Relaxed surfaces of Zn3WN4 (Pmn21)

Miller indices refer to the conventional cell with roughly a = 6.5 Å, b = 5.6 Å, c = 5.2 Å. A slab's termination, or an adsorbate's site, needn't be the most stable one. Unless it was free, the lattice is the bulk crystal's, which may come from another functional.

A (010) slab (16 N, 4 W and 12 Zn atoms), relaxed in LDA:
32
Lattice="5.2463 0 0 0 6.4178 0 0 0 23.9801" pbc="T T F"
N 4.61 1.681 7.422
N 4.61 4.736 7.422
Zn 2.759 1.611 7.692
Zn 2.759 4.807 7.692
Zn 0.003 0 8.143
N 1.868 3.209 8.241
W 5.239 3.209 8.216
N 1.966 0 8.398
N 4.623 3.209 10.011
W 2.581 0 10.193
N 4.419 0 10.153
Zn 2.642 3.209 10.204
Zn 5.221 1.618 11.017
Zn 5.221 4.8 11.017
N 1.981 1.539 11.058
N 1.981 4.879 11.058
N 4.604 1.67 12.922
N 4.604 4.748 12.922
Zn 2.598 1.591 12.963
Zn 2.598 4.827 12.963
Zn 0.019 0 13.776
N 1.795 3.209 13.827
W 5.204 3.209 13.787
N 2 0 13.969
N 4.589 3.209 15.582
N 4.491 0 15.739
W 2.616 0 15.765
Zn 2.626 3.209 15.837
Zn 0.136 1.598 16.288
Zn 0.136 4.82 16.288
N 1.986 1.528 16.558
N 1.986 4.89 16.558

A (110) slab (24 N, 6 W and 18 Zn atoms), relaxed in LDA:
48
Lattice="5.2463 0 0 0 8.4849 0 0 0 26.6453" pbc="T T F"
N 1.969 7.963 7.442
Zn 0.116 7.744 7.652
N 4.597 6.004 7.838
Zn 2.734 6.29 7.949
N 1.967 2.337 8.506
W 2.607 0.644 8.721
N 4.488 0.624 8.722
Zn 0.102 2.324 8.756
N 1.84 5.425 9.44
W 5.229 5.403 9.455
Zn 2.608 3.623 9.82
N 4.58 3.686 9.848
N 2.009 0.024 10.415
Zn 0.013 8.442 10.537
N 4.625 6.571 10.79
Zn 2.622 6.684 10.886
Zn 5.231 3.024 11.631
N 1.986 3.101 11.673
Zn 2.61 1.209 11.876
N 4.612 1.158 11.976
N 2 5.986 12.644
Zn 5.245 6.05 12.614
W 2.605 4.252 12.996
N 4.458 4.251 13.018
N 1.835 0.583 13.628
W 5.228 0.582 13.65
Zn 2.622 7.269 14.032
N 4.623 7.333 14.001
N 1.989 3.677 14.669
Zn 5.233 3.625 14.77
N 4.609 1.733 14.972
Zn 2.608 1.811 15.014
Zn 5.245 6.635 15.76
N 2.002 6.749 15.855
Zn 2.636 4.878 16.108
N 4.633 4.81 16.23
N 1.956 1.148 16.798
Zn 5.231 1.211 16.825
W 2.605 7.916 17.19
N 4.463 7.894 17.205
Zn 2.725 2.51 17.889
N 1.864 4.211 17.924
W 5.23 4.19 17.925
N 4.59 2.497 18.139
Zn 0.111 7.029 18.696
N 1.974 7.315 18.807
Zn 2.739 5.575 18.993
N 4.592 5.357 19.203

A (120) slab (40 N, 10 W and 30 Zn atoms), relaxed in LDA:
80
Lattice="5.2463 0 0 0 13.9842 0 0 0 28.3212" pbc="T T F"
N 4.579 3.608 7.402
Zn 2.728 3.874 7.594
N 1.95 5.614 7.665
Zn 0.097 5.315 7.787
N 4.602 0.799 8.647
W 5.23 2.517 8.739
N 1.858 2.556 8.729
Zn 2.745 0.875 8.908
W 2.601 6.334 9.232
N 4.482 6.316 9.219
N 1.962 8.009 9.566
Zn 0.093 7.92 9.791
Zn 0.009 13.563 10
N 4.626 11.728 10.065
N 1.978 13.646 10.209
Zn 2.76 11.88 10.269
N 4.637 3.257 10.383
Zn 2.642 3.357 10.533
Zn 0.01 5.108 10.731
N 2.011 5.22 10.656
Zn 2.616 8.825 11.207
N 4.587 8.905 11.245
N 1.853 10.66 11.428
W 5.239 10.661 11.411
N 4.429 0.372 11.834
W 2.589 0.387 11.854
N 1.993 2.146 11.997
Zn 5.227 2.214 11.958
Zn 2.611 5.914 12.405
N 4.617 5.837 12.475
Zn 5.233 7.72 12.735
N 1.988 7.773 12.817
N 4.617 11.351 13.041
Zn 2.625 11.409 13.185
Zn 5.224 13.231 13.289
N 1.983 13.309 13.264
Zn 2.62 2.952 13.715
N 4.619 3.018 13.68
N 1.834 4.784 13.882
W 5.228 4.777 13.892
W 2.605 8.464 14.429
N 4.458 8.458 14.439
N 1.996 10.224 14.641
Zn 5.243 10.29 14.607
Zn 2.6 0.011 15.033
Zn 0.002 1.833 15.136
N 4.606 13.917 15.057
N 1.994 1.891 15.28
N 4.612 5.469 15.504
Zn 2.609 5.522 15.586
N 1.994 7.405 15.846
Zn 5.234 7.328 15.916
N 4.617 11.096 16.324
Zn 2.604 11.028 16.364
N 1.806 12.87 16.487
W 5.212 12.855 16.467
W 2.616 2.581 16.91
N 4.476 2.582 16.893
N 1.964 4.336 17.077
Zn 5.239 4.417 17.114
Zn 2.633 8.134 17.59
N 4.635 8.022 17.665
Zn 0.019 9.884 17.788
N 2.014 9.984 17.938
Zn 0.136 1.362 18.052
N 4.602 13.58 18.112
N 2.003 1.514 18.256
Zn 2.632 13.663 18.321
Zn 2.716 5.322 18.53
N 4.585 5.232 18.756
N 1.859 6.926 19.103
W 5.224 6.907 19.09
Zn 0.122 12.366 19.413
W 2.607 10.724 19.582
N 4.481 10.686 19.592
N 1.979 12.443 19.674
Zn 2.72 7.927 20.534
N 4.573 7.627 20.656
Zn 0.104 9.368 20.728
N 1.956 9.634 20.919
